Relaxed structures from a DFT study of interstitial O in a stack of monoclinic HfO2(010) between TiN(001) electrodes with 7.5 more O per nm²

They can include metastable forms and reference structures, such as a clean host or a free molecule. Learned potentials proposed many of the starting structures, and made any amorphous part.

A periodic cell (Hf56N60O129Ti60), relaxed in r2SCAN:
305
Lattice="10.59 0 0 3.6134 10.0883 0 0.1705 -0.6816 30.7804" pbc="T T T"
Ti 1.572 4.155 0.014
Ti 3.908 5.887 0.074
Ti 3.283 1.74 0.205
O 7.717 6.839 0.199
Ti 12.907 8.494 0.151
N 9.582 0.423 0.349
N 1.252 2.155 0.335
N 7.727 2.941 0.3
N 3.611 3.802 0.301
N 10.094 4.387 0.252
N 5.952 5.184 0.29
N 12.536 6.32 0.309
N 8.895 7.646 0.251
N 4.292 7.978 0.335
N 10.779 9.014 0.252
N 6.617 9.709 0.337
N 5.335 1.394 0.38
Ti 8.377 7.2 2.137
Ti 10.067 4.643 2.154
Ti 6.045 5.457 2.241
N 7.434 0.871 2.33
Ti 7.737 2.944 2.303
N 1.554 4.24 2.312
N 8.08 5.072 2.307
N 3.959 5.909 2.313
Ti 12.429 6.338 2.279
N 12.788 8.435 2.329
Ti 10.706 8.906 2.274
Ti 6.635 9.654 2.338
N 0.969 0.02 2.389
Ti 9.502 0.465 2.371
Ti 5.388 1.297 2.357
N 3.306 1.711 2.376
Ti 1.222 2.134 2.388
N 9.787 2.547 2.424
N 5.692 3.382 2.431
Ti 3.659 3.824 2.395
N 10.421 6.73 2.432
Ti 4.32 7.991 2.368
N 8.673 9.305 2.429
N 6.338 7.583 2.454
Ti 0.946 0.04 4.506
N 9.483 0.453 4.493
Ti 7.434 0.874 4.506
N 5.377 1.295 4.516
Ti 3.321 1.724 4.482
N 1.254 2.146 4.489
Ti 9.778 2.589 4.49
N 7.743 2.981 4.503
Ti 5.707 3.412 4.516
N 3.621 3.822 4.485
Ti 12.123 4.261 4.46
N 10.101 4.659 4.476
Ti 8.073 5.069 4.49
N 6.021 5.49 4.483
Ti 3.953 5.908 4.482
N 12.464 6.34 4.483
Ti 10.399 6.754 4.466
N 8.379 7.171 4.46
Ti 6.342 7.576 4.523
N 4.263 8.013 4.486
Ti 12.77 8.422 4.461
N 10.728 8.843 4.469
Ti 8.696 9.249 4.501
N 6.63 9.698 4.501
N 0.961 0.036 6.614
Ti 9.472 0.445 6.618
N 3.298 1.736 6.598
Ti 1.237 2.193 6.632
N 9.788 2.576 6.607
N 5.684 3.408 6.64
Ti 3.6 3.839 6.588
N 12.131 4.268 6.576
N 8.078 5.075 6.575
Ti 6.021 5.498 6.649
N 3.937 5.928 6.646
Ti 4.226 8.013 6.589
N 12.791 8.421 6.568
N 8.687 9.263 6.568
N 7.419 0.869 6.715
Ti 5.357 1.29 6.682
Ti 7.769 2.975 6.696
Ti 12.449 6.333 6.688
N 10.41 6.729 6.66
N 6.336 7.593 6.686
Ti 10.736 8.854 6.724
Ti 6.66 9.702 6.656
Ti 8.401 7.148 6.827
Ti 10.106 4.651 6.857
N 9.51 0.353 8.606
N 5.213 1.432 8.62
N 1.249 2.188 8.61
N 3.572 3.907 8.613
N 10.862 8.777 8.617
N 6.612 9.713 8.638
N 7.715 2.991 8.698
N 5.994 5.506 8.697
N 12.47 6.381 8.72
N 8.336 7.033 8.736
N 4.246 8.023 8.655
Ti 0.924 0.067 8.791
N 10.134 4.653 8.804
Ti 5.678 3.397 8.916
Ti 3.949 5.907 8.913
Ti 6.253 7.634 8.923
Ti 7.527 0.812 9.025
Ti 3.18 1.954 9.178
Ti 10.394 6.857 9.315
Ti 12.831 8.367 9.263
Ti 9.717 2.605 9.522
Ti 12.164 4.162 9.482
Ti 8.012 5.085 9.599
Ti 8.336 9.841 9.717
O 6.461 0.322 10.481
O 1.096 0.381 10.538
O 8.67 1.288 10.618
O 2.749 3.055 10.688
O 5.601 3.284 10.697
O 3.76 0.844 10.802
O 10.916 3.081 10.842
O 3.953 5.857 10.837
O 11.326 7.806 10.824
O 6.062 7.923 10.826
O 9.345 6.17 10.883
O 8.634 3.73 10.988
O 11.984 5.297 11.027
O 13.659 8.401 11.012
O 6.922 5.516 11.091
O 8.553 8.588 11.111
Hf 4.816 9.106 11.941
Hf 10.282 4.709 11.996
Hf 5.184 4.752 12.005
Hf 12.862 6.815 12.142
Hf 10.265 9.148 12.053
Hf 7.585 7.066 12.208
Hf 2.958 1.948 12.378
Hf 8.293 2.112 12.388
O 6.786 0.857 13.032
O 1.46 0.762 13.072
O 4.404 3.261 13.276
O 11.365 5.882 13.332
O 6.095 5.976 13.334
O 9.713 3.292 13.433
O 3.471 5.684 13.441
O 11.666 8.349 13.396
O 6.347 8.431 13.393
O 1.805 3.239 13.511
O 7.043 3.358 13.466
O 8.738 5.739 13.464
O 3.668 8.227 13.452
O 9.02 8.284 13.504
O 9.371 0.827 13.614
O 4.098 0.812 13.675
Hf 11.001 1.938 14.426
Hf 5.688 1.968 14.404
Hf 4.906 7.006 14.558
Hf 10.223 6.97 14.558
Hf 3.038 4.207 14.878
Hf 8.33 4.234 14.906
Hf 7.576 9.277 14.897
Hf 12.869 9.266 14.868
O 0.351 0.238 15.584
O 5.664 0.262 15.584
O 4.685 5.314 15.676
O 9.965 5.318 15.71
O 4.271 2.839 15.943
O 1.618 2.838 15.992
O 9.567 2.839 15.985
O 6.919 2.856 15.963
O 3.467 7.888 16.041
O 6.126 7.919 15.964
O 11.43 7.918 15.958
O 8.768 7.891 16.054
O 12.655 5.345 16.249
O 3.001 0.266 16.344
O 8.297 0.268 16.321
O 7.355 5.362 16.272
Hf 5.708 4.238 17.042
Hf 10.193 9.298 17.049
Hf 11.002 4.223 17.053
Hf 4.892 9.295 17.061
Hf 3.016 1.979 17.467
Hf 8.313 1.974 17.468
Hf 7.486 7.027 17.496
Hf 12.778 7.014 17.488
O 1.304 0.921 18.167
O 6.599 0.921 18.167
O 5.784 5.95 18.201
O 11.087 5.946 18.199
O 4.442 3.362 18.498
O 9.736 3.362 18.517
O 3.624 8.412 18.547
O 8.921 8.422 18.547
O 1.8 3.372 18.598
O 7.095 3.373 18.59
O 6.272 8.413 18.591
O 11.571 8.41 18.583
O 3.943 0.924 18.95
O 9.243 0.912 18.939
O 3.14 5.946 18.917
O 8.431 5.952 18.92
Hf 5.662 1.984 19.628
Hf 10.954 1.978 19.631
Hf 4.841 7.027 19.632
Hf 10.138 7.031 19.629
Hf 3.069 4.241 20.062
Hf 8.359 4.246 20.064
Hf 7.544 9.291 20.065
Hf 12.832 9.286 20.069
O 5.636 0.274 20.758
O 10.935 0.261 20.755
O 4.768 5.328 20.788
O 10.063 5.323 20.777
O 1.635 2.856 21.107
O 6.921 2.872 21.109
O 9.575 2.853 21.149
O 6.11 7.896 21.103
O 11.405 7.896 21.096
O 4.285 2.863 21.159
O 3.467 7.91 21.207
O 8.762 7.911 21.188
O 2.988 0.259 21.53
O 8.266 0.271 21.512
O 7.415 5.327 21.507
O 12.713 5.318 21.495
Hf 11.012 4.248 22.193
Hf 5.722 4.267 22.214
Hf 4.894 9.288 22.227
Hf 10.184 9.294 22.227
Hf 3.023 1.973 22.637
Hf 8.3 1.976 22.637
Hf 7.499 7.047 22.655
Hf 12.796 7.019 22.655
O 1.308 0.909 23.357
O 6.588 0.912 23.39
O 11.139 5.907 23.43
O 5.845 5.93 23.466
O 9.733 3.391 23.641
O 1.793 3.357 23.729
O 4.453 3.386 23.669
O 7.076 3.357 23.742
O 6.291 8.43 23.708
O 8.931 8.43 23.721
O 11.583 8.412 23.69
O 3.642 8.433 23.766
O 8.523 5.946 24.014
O 3.231 5.955 24.034
O 9.244 0.92 24.062
O 3.937 0.953 24.123
Hf 5.635 2.022 24.834
Hf 10.93 2.012 24.77
Hf 10.158 7.035 24.792
Hf 4.869 7.073 24.838
Hf 3.018 4.251 25.151
Hf 8.286 4.283 25.153
Hf 12.798 9.296 25.247
Hf 7.458 9.331 25.284
O 10.73 0.415 26.015
O 5.439 0.404 26.108
O 9.523 2.98 26.177
O 11.404 7.98 26.156
O 6.034 8.094 26.195
O 1.603 2.85 26.289
O 6.879 2.918 26.308
O 4.27 3.059 26.275
O 12.454 5.333 26.35
O 9.785 5.52 26.288
O 4.477 5.599 26.3
O 8.746 7.981 26.272
O 7.179 5.39 26.404
O 3.447 8.031 26.463
O 8.075 0.359 26.573
O 2.809 0.434 26.656
Hf 10.189 9.239 27.234
Hf 4.856 9.425 27.325
Hf 10.996 4.142 27.478
Hf 8.331 2.088 27.637
Hf 5.692 4.444 27.594
Hf 2.849 6.441 27.728
Hf 8.296 6.51 27.731
Hf 3.198 2.101 27.804
O 10.078 7.578 28.507
O 9.976 2.74 28.598
O 11.753 5.59 28.627
O 4.973 2.796 28.676
O 6.54 5.982 28.69
O 1.93 3.226 28.902
O 7.309 3.423 28.885
O 4.056 5.306 28.902
O 7.744 8.124 28.949
O 0.63 0.462 28.956
O 9.265 5.234 29.024
O 5.116 8.269 28.963
O 6.367 -0.078 29.073
O 8.642 0.761 29.137
O 12.853 7.775 29.132
O 3.437 0.738 29.214
Ti 10.727 6.576 29.842
Ti 6.272 7.32 30.048
Ti 10.085 1.666 30.245
Ti 8.827 8.899 30.294
Ti 5.793 2.712 30.413
Ti 8.263 4.168 30.439
Ti 1.101 -0.544 30.522
Ti 7.642 0.245 30.613

A periodic cell (Hf56N60O129Ti60), relaxed in r2SCAN:
305
Lattice="10.59 0 0 3.6134 10.0883 0 0.1705 -0.6816 30.7804" pbc="T T T"
Ti 1.624 4.157 0.028
N 8.035 7.715 0.04
Ti 3.863 5.912 0.11
N 8.88 6.596 0.104
Ti 12.889 8.508 0.152
Ti 3.321 1.817 0.25
N 1.292 2.139 0.345
N 7.793 2.969 0.298
N 3.631 3.855 0.3
O 10.181 4.309 0.291
N 5.921 5.525 0.262
N 12.456 6.334 0.314
N 10.803 8.953 0.267
N 6.566 9.738 0.308
N 9.63 0.391 0.378
N 5.365 1.502 0.354
N 4.258 7.994 0.383
Ti 8.404 7.2 1.968
Ti 7.75 2.998 2.231
Ti 6.066 5.523 2.24
N 7.438 0.896 2.314
Ti 5.409 1.312 2.319
N 1.564 4.255 2.325
N 3.943 5.939 2.34
Ti 12.409 6.35 2.294
Ti 10.7 8.897 2.287
Ti 6.66 9.652 2.314
N 0.983 0.03 2.404
Ti 9.503 0.497 2.374
N 3.325 1.73 2.368
Ti 1.241 2.141 2.387
N 9.796 2.568 2.42
N 5.711 3.435 2.382
Ti 3.651 3.865 2.416
Ti 10.077 4.654 2.36
N 8.069 5.095 2.394
N 10.416 6.768 2.438
N 6.349 7.599 2.413
Ti 4.296 8.022 2.405
N 12.791 8.443 2.359
N 8.692 9.293 2.415
Ti 0.958 0.06 4.508
N 9.488 0.464 4.497
Ti 7.427 0.881 4.5
N 5.383 1.315 4.495
Ti 3.344 1.74 4.468
N 1.261 2.159 4.492
Ti 9.771 2.572 4.492
N 7.747 2.996 4.506
Ti 5.718 3.441 4.506
N 3.638 3.837 4.495
Ti 12.15 4.259 4.463
N 10.106 4.674 4.47
Ti 8.062 5.123 4.499
N 6.017 5.515 4.486
Ti 3.955 5.926 4.486
N 12.464 6.357 4.495
Ti 10.392 6.805 4.482
N 8.38 7.186 4.51
Ti 6.356 7.577 4.527
N 4.269 8.033 4.501
Ti 12.772 8.456 4.477
N 10.733 8.871 4.478
Ti 8.699 9.246 4.495
N 6.639 9.712 4.494
N 0.969 0.05 6.617
Ti 9.475 0.474 6.625
N 3.306 1.75 6.59
Ti 1.253 2.197 6.639
N 9.792 2.587 6.61
N 5.695 3.419 6.632
Ti 3.597 3.854 6.589
N 12.142 4.28 6.585
N 8.078 5.085 6.597
Ti 4.232 8.026 6.592
N 12.796 8.432 6.577
N 8.692 9.281 6.571
N 7.424 0.891 6.707
Ti 5.365 1.309 6.673
Ti 7.776 2.994 6.721
Ti 6.035 5.512 6.654
N 3.939 5.944 6.65
Ti 12.449 6.348 6.707
N 10.418 6.749 6.676
N 6.341 7.611 6.694
Ti 10.738 8.865 6.73
Ti 6.671 9.709 6.657
Ti 10.112 4.663 6.828
Ti 8.404 7.17 6.83
N 9.515 0.364 8.607
N 5.226 1.437 8.619
N 1.26 2.193 8.611
N 3.583 3.915 8.616
N 10.862 8.802 8.624
N 6.618 9.728 8.639
N 7.718 3 8.701
N 5.996 5.516 8.703
N 12.48 6.396 8.722
N 8.342 7.053 8.749
N 4.25 8.035 8.663
Ti 0.932 0.074 8.797
N 10.142 4.661 8.797
Ti 5.674 3.408 8.918
Ti 3.96 5.92 8.924
Ti 6.262 7.644 8.921
Ti 7.524 0.821 9.038
Ti 3.194 1.951 9.184
Ti 10.389 6.859 9.315
Ti 12.834 8.379 9.269
Ti 9.725 2.617 9.517
Ti 12.172 4.163 9.48
Ti 8.019 5.09 9.599
Ti 8.351 9.832 9.71
O 6.462 0.332 10.495
O 1.104 0.382 10.543
O 8.672 1.292 10.616
O 2.757 3.051 10.69
O 5.602 3.286 10.697
O 3.775 0.842 10.799
O 10.925 3.082 10.837
O 3.962 5.862 10.842
O 11.331 7.807 10.822
O 6.072 7.924 10.829
O 9.352 6.17 10.884
O 8.643 3.73 10.987
O 11.992 5.297 11.024
O 13.661 8.406 11.018
O 6.929 5.513 11.092
O 8.56 8.591 11.117
Hf 4.825 9.101 11.943
Hf 5.191 4.749 12.012
Hf 10.291 4.706 11.997
Hf 12.872 6.812 12.146
Hf 10.273 9.144 12.058
Hf 7.593 7.063 12.21
Hf 2.975 1.938 12.379
Hf 8.307 2.105 12.393
O 6.804 0.848 13.042
O 1.476 0.753 13.075
O 4.42 3.25 13.278
O 11.379 5.874 13.333
O 6.109 5.968 13.338
O 9.73 3.282 13.432
O 3.484 5.672 13.44
O 11.677 8.34 13.398
O 6.357 8.422 13.397
O 1.82 3.228 13.513
O 7.058 3.348 13.469
O 8.751 5.728 13.465
O 3.679 8.214 13.453
O 9.032 8.273 13.506
O 9.387 0.816 13.615
O 4.114 0.801 13.678
Hf 11.016 1.926 14.428
Hf 5.703 1.956 14.409
Hf 4.918 6.995 14.562
Hf 10.234 6.959 14.561
Hf 3.053 4.194 14.881
Hf 8.346 4.222 14.909
Hf 7.589 9.264 14.901
Hf 12.883 9.255 14.871
O 0.367 0.223 15.585
O 5.679 0.248 15.588
O 4.701 5.299 15.676
O 9.982 5.303 15.71
O 4.285 2.825 15.947
O 1.633 2.823 15.995
O 6.935 2.841 15.967
O 9.581 2.825 15.988
O 3.48 7.874 16.043
O 6.14 7.905 15.966
O 11.444 7.903 15.96
O 8.781 7.875 16.053
O 3.014 0.252 16.348
O 8.313 0.253 16.326
O 7.37 5.346 16.273
O 12.67 5.329 16.252
Hf 5.723 4.222 17.045
Hf 11.016 4.205 17.058
Hf 4.905 9.278 17.064
Hf 10.207 9.281 17.052
Hf 3.03 1.964 17.471
Hf 8.328 1.957 17.473
Hf 7.503 7.01 17.5
Hf 12.791 6.997 17.492
O 1.317 0.904 18.17
O 6.612 0.905 18.169
O 5.799 5.934 18.201
O 11.101 5.928 18.198
O 4.459 3.344 18.501
O 9.753 3.338 18.522
O 8.934 8.402 18.543
O 1.814 3.353 18.603
O 7.11 3.356 18.595
O 3.638 8.393 18.55
O 6.286 8.396 18.591
O 11.584 8.391 18.588
O 3.151 5.927 18.922
O 8.448 5.927 18.919
O 3.955 0.909 18.956
O 9.253 0.893 18.95
Hf 5.68 1.967 19.632
Hf 10.969 1.955 19.638
Hf 4.855 7.005 19.636
Hf 10.15 7.006 19.634
Hf 3.087 4.219 20.066
Hf 8.377 4.222 20.072
Hf 7.554 9.274 20.066
Hf 12.849 9.264 20.075
O 0.365 0.237 20.757
O 5.656 0.251 20.753
O 4.786 5.301 20.784
O 10.086 5.291 20.776
O 1.652 2.826 21.114
O 6.943 2.84 21.116
O 6.12 7.881 21.1
O 11.422 7.874 21.101
O 4.303 2.84 21.17
O 9.592 2.83 21.173
O 3.482 7.886 21.213
O 8.773 7.883 21.163
O 3.006 0.237 21.543
O 8.299 0.245 21.532
O 7.42 5.304 21.496
O 12.738 5.283 21.505
Hf 5.737 4.237 22.218
Hf 11.028 4.211 22.205
Hf 4.907 9.265 22.237
Hf 10.198 9.275 22.218
Hf 3.032 1.956 22.645
Hf 7.508 7.028 22.642
Hf 8.321 1.943 22.662
Hf 12.813 6.992 22.659
O 1.313 0.885 23.373
O 6.595 0.892 23.388
O 5.838 5.913 23.445
O 11.155 5.882 23.393
O 1.804 3.327 23.749
O 9.759 3.347 23.684
O 4.465 3.367 23.688
O 6.299 8.408 23.709
O 8.932 8.414 23.667
O 11.6 8.389 23.706
O 7.093 3.334 23.751
O 3.654 8.399 23.775
O 8.53 5.91 23.973
O 3.941 0.937 24.136
O 9.242 0.892 24.121
O 3.213 5.928 24.07
Hf 10.175 7.021 24.739
Hf 5.649 1.997 24.84
Hf 10.954 1.958 24.822
Hf 4.877 7.031 24.837
Hf 3.016 4.213 25.182
Hf 8.329 4.253 25.155
Hf 7.462 9.319 25.281
Hf 12.824 9.255 25.285
O 10.774 0.346 26.05
O 5.469 0.352 26.09
O 9.834 5.486 26.14
O 8.791 7.929 26.15
O 11.423 7.915 26.186
O 6.066 8.038 26.186
O 1.596 2.817 26.321
O 6.888 2.875 26.325
O 9.533 2.932 26.281
O 4.269 3.01 26.303
O 7.153 5.363 26.348
O 4.472 5.558 26.304
O 12.457 5.273 26.419
O 3.485 7.987 26.482
O 8.084 0.297 26.619
O 2.828 0.407 26.682
Hf 10.172 9.165 27.232
Hf 4.923 9.332 27.385
Hf 10.951 4.205 27.492
Hf 5.679 4.445 27.607
Hf 8.224 6.56 27.616
Hf 8.288 2.027 27.662
Hf 3.18 2.089 27.828
Hf 2.834 6.452 27.757
O 7.672 8.444 28.431
O 9.204 5.039 28.543
O 9.898 7.573 28.635
O 4.924 2.865 28.73
O 11.68 5.697 28.654
O 6.589 6.002 28.685
O 9.839 2.786 28.824
O 1.89 3.254 28.919
O 7.229 3.349 28.912
O 4.064 5.359 28.924
O 6.34 -0.046 29.027
O 0.655 0.428 28.97
O 5.209 8.207 29.043
O 12.941 7.842 29.128
O 3.534 0.734 29.241
O 8.621 0.696 29.187
Ti 8.49 8.965 29.893
Ti 10.714 6.605 29.985
Ti 8.672 4.031 30.103
Ti 10.126 1.506 30.303
Ti 6.216 7.013 30.277
Ti 1.192 -0.658 30.521
Ti 5.839 2.874 30.458
Ti 7.505 0.234 30.615

A periodic cell (Hf56N60O129Ti60), relaxed in r2SCAN:
305
Lattice="10.59 0 0 3.6134 10.0883 0 0.1705 -0.6816 30.7804" pbc="T T T"
O 10.413 3.926 0.15
Ti 3.937 5.925 0.128
Ti 12.791 8.418 0.109
Ti 3.297 1.733 0.265
N 3.663 3.805 0.328
N 5.971 5.537 0.259
N 12.515 6.236 0.344
N 10.762 8.817 0.268
N 6.511 9.73 0.303
N 9.583 0.373 0.364
N 5.324 1.405 0.37
N 1.348 2.008 0.361
N 7.545 2.9 0.365
N 4.222 7.982 0.402
N 9.273 5.933 0.491
Ti 8.425 7.157 1.799
Ti 9.974 4.718 1.896
Ti 7.704 2.95 2.215
Ti 9.474 0.463 2.311
N 7.416 0.849 2.324
Ti 5.375 1.262 2.321
N 12.103 4.234 2.322
Ti 12.42 6.294 2.325
Ti 10.689 8.864 2.271
Ti 6.648 9.604 2.341
N 0.948 0.002 2.408
N 3.308 1.7 2.384
Ti 1.204 2.132 2.361
N 9.762 2.559 2.431
N 5.671 3.404 2.422
Ti 3.679 3.817 2.418
Ti 6.053 5.525 2.375
N 3.945 5.906 2.358
N 6.366 7.566 2.379
Ti 4.247 8.013 2.404
N 12.772 8.413 2.359
N 8.672 9.232 2.394
N 8.033 5.056 2.482
N 10.412 6.755 2.512
Ti 0.929 0.032 4.505
N 9.463 0.45 4.492
Ti 7.412 0.857 4.517
N 5.367 1.28 4.505
Ti 3.32 1.704 4.472
N 1.237 2.139 4.482
Ti 9.747 2.588 4.485
N 7.728 2.972 4.528
Ti 5.715 3.4 4.527
N 3.608 3.816 4.496
Ti 12.079 4.25 4.468
N 10.089 4.654 4.512
Ti 8.083 5.084 4.515
N 6.007 5.486 4.507
Ti 3.93 5.911 4.502
N 12.444 6.329 4.508
Ti 10.377 6.753 4.495
Ti 6.359 7.565 4.529
N 4.253 8.008 4.506
Ti 12.743 8.432 4.488
N 10.715 8.839 4.487
Ti 8.685 9.208 4.502
N 6.62 9.685 4.494
N 8.366 7.159 4.577
N 0.946 0.032 6.616
Ti 9.459 0.443 6.635
N 3.284 1.728 6.595
Ti 1.229 2.181 6.641
N 9.775 2.566 6.614
Ti 3.587 3.826 6.596
N 12.12 4.253 6.582
N 8.067 5.058 6.628
Ti 6.008 5.493 6.647
Ti 4.209 8.007 6.6
N 12.78 8.414 6.592
N 8.674 9.259 6.58
N 7.408 0.867 6.717
Ti 5.339 1.286 6.686
Ti 7.755 2.965 6.73
N 5.671 3.396 6.65
N 3.923 5.92 6.662
Ti 12.438 6.326 6.702
N 10.398 6.722 6.715
N 6.321 7.59 6.695
Ti 10.722 8.851 6.738
Ti 6.651 9.684 6.653
Ti 8.396 7.145 6.847
Ti 10.088 4.643 6.88
N 9.499 0.346 8.614
N 5.201 1.419 8.627
N 1.243 2.177 8.614
N 3.562 3.898 8.62
N 10.849 8.782 8.635
N 6.599 9.707 8.639
N 7.702 2.975 8.719
N 5.981 5.494 8.709
N 12.462 6.373 8.736
N 4.235 8.016 8.665
Ti 0.916 0.051 8.797
N 10.132 4.636 8.825
N 8.31 7.043 8.767
Ti 5.66 3.394 8.926
Ti 3.943 5.903 8.921
Ti 6.251 7.62 8.937
Ti 7.512 0.808 9.045
Ti 3.17 1.935 9.186
Ti 10.384 6.855 9.314
Ti 12.818 8.359 9.279
Ti 9.716 2.595 9.541
Ti 12.16 4.156 9.497
Ti 8.008 5.075 9.606
Ti 8.331 9.817 9.718
O 6.445 0.326 10.496
O 1.083 0.373 10.54
O 8.663 1.274 10.63
O 2.744 3.035 10.691
O 5.585 3.279 10.706
O 3.749 0.821 10.803
O 3.954 5.853 10.844
O 11.329 7.797 10.828
O 6.064 7.917 10.831
O 10.915 3.067 10.856
O 9.348 6.162 10.888
O 8.634 3.721 10.998
O 11.993 5.281 11.042
O 13.658 8.398 11.023
O 6.923 5.508 11.097
O 8.558 8.583 11.124
Hf 4.822 9.103 11.949
Hf 10.285 4.705 12.006
Hf 5.186 4.751 12.017
Hf 10.272 9.143 12.062
Hf 12.871 6.808 12.152
Hf 7.595 7.057 12.217
Hf 2.977 1.939 12.387
Hf 8.306 2.104 12.402
O 6.802 0.848 13.045
O 1.477 0.756 13.075
O 4.419 3.255 13.285
O 11.375 5.875 13.34
O 6.107 5.97 13.343
O 9.727 3.286 13.441
O 3.486 5.675 13.443
O 11.679 8.343 13.4
O 6.36 8.425 13.397
O 1.822 3.231 13.516
O 7.057 3.35 13.475
O 8.75 5.731 13.468
O 3.681 8.218 13.457
O 9.034 8.276 13.51
O 9.391 0.819 13.617
O 4.119 0.803 13.678
Hf 11.017 1.933 14.432
Hf 5.704 1.963 14.415
Hf 4.921 7.002 14.567
Hf 10.237 6.966 14.568
Hf 3.054 4.2 14.885
Hf 8.346 4.227 14.914
Hf 7.592 9.27 14.903
Hf 12.885 9.261 14.874
O 0.369 0.232 15.586
O 5.679 0.257 15.591
O 4.699 5.309 15.681
O 9.979 5.312 15.715
O 4.289 2.834 15.948
O 1.636 2.835 15.996
O 9.585 2.833 15.989
O 6.937 2.852 15.97
O 3.485 7.883 16.045
O 6.144 7.916 15.966
O 11.447 7.914 15.962
O 8.785 7.884 16.053
O 3.018 0.264 16.346
O 8.316 0.264 16.324
O 12.671 5.342 16.25
O 7.37 5.36 16.271
Hf 5.728 4.237 17.048
Hf 11.021 4.218 17.059
Hf 4.911 9.292 17.066
Hf 10.212 9.294 17.054
Hf 3.035 1.977 17.472
Hf 8.334 1.969 17.475
Hf 7.508 7.023 17.502
Hf 12.797 7.009 17.493
O 1.324 0.918 18.169
O 6.62 0.919 18.17
O 5.806 5.949 18.203
O 11.109 5.941 18.199
O 4.464 3.361 18.502
O 9.758 3.354 18.519
O 8.94 8.419 18.541
O 1.821 3.368 18.602
O 7.117 3.371 18.593
O 3.645 8.408 18.55
O 6.293 8.412 18.59
O 11.592 8.406 18.587
O 9.265 0.906 18.944
O 3.16 5.944 18.919
O 8.458 5.942 18.913
O 3.964 0.927 18.952
Hf 5.689 1.987 19.631
Hf 10.976 1.973 19.637
Hf 4.863 7.025 19.637
Hf 10.157 7.025 19.632
Hf 3.094 4.239 20.066
Hf 8.384 4.239 20.07
Hf 7.56 9.295 20.065
Hf 12.861 9.279 20.073
O 0.375 0.257 20.754
O 5.664 0.272 20.75
O 4.793 5.322 20.783
O 10.091 5.313 20.777
O 1.661 2.85 21.112
O 6.953 2.86 21.113
O 6.129 7.905 21.097
O 11.432 7.894 21.097
O 9.602 2.846 21.156
O 4.312 2.861 21.17
O 3.493 7.907 21.214
O 8.783 7.903 21.152
O 3.014 0.264 21.539
O 8.316 0.268 21.525
O 7.426 5.326 21.49
O 12.749 5.308 21.503
Hf 11.037 4.235 22.201
Hf 5.745 4.257 22.213
Hf 4.917 9.293 22.241
Hf 10.215 9.3 22.208
Hf 3.034 1.985 22.645
Hf 7.517 7.056 22.629
Hf 8.343 1.964 22.659
Hf 12.825 7.014 22.661
O 1.323 0.914 23.374
O 6.618 0.916 23.383
O 5.853 5.93 23.443
O 11.168 5.904 23.398
O 8.947 8.448 23.645
O 4.469 3.401 23.693
O 7.103 3.358 23.736
O 9.763 3.373 23.651
O 6.312 8.433 23.699
O 11.619 8.417 23.699
O 1.81 3.355 23.752
O 3.67 8.415 23.778
O 8.552 5.953 23.962
O 9.263 0.914 24.122
O 3.965 0.966 24.117
O 3.214 5.946 24.077
Hf 10.197 7.065 24.732
Hf 5.668 2.026 24.821
Hf 10.962 1.995 24.837
Hf 4.884 7.033 24.835
Hf 8.323 4.3 25.129
Hf 3.01 4.24 25.203
Hf 12.858 9.286 25.293
Hf 7.482 9.351 25.253
O 5.486 0.401 26.081
O 10.823 0.351 26.052
O 8.821 7.995 26.108
O 9.524 3.009 26.195
O 9.814 5.559 26.175
O 6.108 8.022 26.165
O 11.446 7.967 26.174
O 1.615 2.862 26.32
O 6.888 2.915 26.311
O 4.284 3.036 26.311
O 7.147 5.388 26.35
O 4.483 5.566 26.308
O 12.466 5.318 26.454
O 3.513 7.983 26.488
O 8.136 0.353 26.636
O 2.84 0.419 26.651
Hf 10.211 9.229 27.217
Hf 4.977 9.294 27.367
Hf 10.952 4.265 27.517
Hf 5.687 4.391 27.569
Hf 8.233 6.638 27.552
Hf 8.336 2.103 27.669
Hf 3.212 2.076 27.822
Hf 2.848 6.463 27.806
O 7.585 8.505 28.339
O 10.072 2.654 28.54
O 9.205 5.17 28.635
O 9.843 7.659 28.562
O 4.958 2.819 28.721
O 11.629 5.758 28.731
O 6.687 5.936 28.757
O 1.991 3.29 28.908
O 7.254 3.411 28.9
O 4.108 5.352 28.938
O 6.374 -0.016 29.032
O 0.726 0.368 28.967
O 5.193 8.138 29.042
O 13.027 7.915 29.111
O 3.58 0.713 29.234
O 8.633 0.802 29.213
Ti 8.451 8.981 29.796
Ti 10.361 6.507 29.988
Ti 10.237 1.535 30.082
Ti 7.93 4.849 30.088
Ti 6.226 7.115 30.31
Ti 5.84 2.788 30.472
Ti 7.513 0.256 30.642
N 8.221 7.033 30.596
Ti 4.747 9.366 30.559
Ti 1.883 3.511 30.776
